Relaxed point defects in CN4Ti2 (Immm)

Each is one defect in a periodic cell, named by the atoms that it adds and removes. Nearby atoms may have rearranged, and its site needn't be the most stable one. Unless it was free, the lattice is the bulk crystal's, which may come from another functional.

One interstitial He atom (C2HeN8Ti4), relaxed in r2SCAN with the lattice free:
15
Lattice="-3.9834 3.119 0 -0.0006 -6.2387 0 -9.9584 7.7974 7.0059" pbc="T T T"
He -1.984 -4.651 0.01
C -3.976 -3.091 0.01
C -3.976 0.028 0.01
N -3.976 -3.091 1.228
N -3.976 0.028 1.228
Ti -3.975 -1.532 2.735
Ti -3.976 1.589 2.735
N -5.968 -1.532 3.077
N -5.967 1.588 3.076
N -7.959 0.028 3.95
N -7.959 3.147 3.951
Ti -9.95 3.147 4.292
Ti -9.951 6.267 4.292
N -9.951 1.587 5.799
N -9.951 4.707 5.798
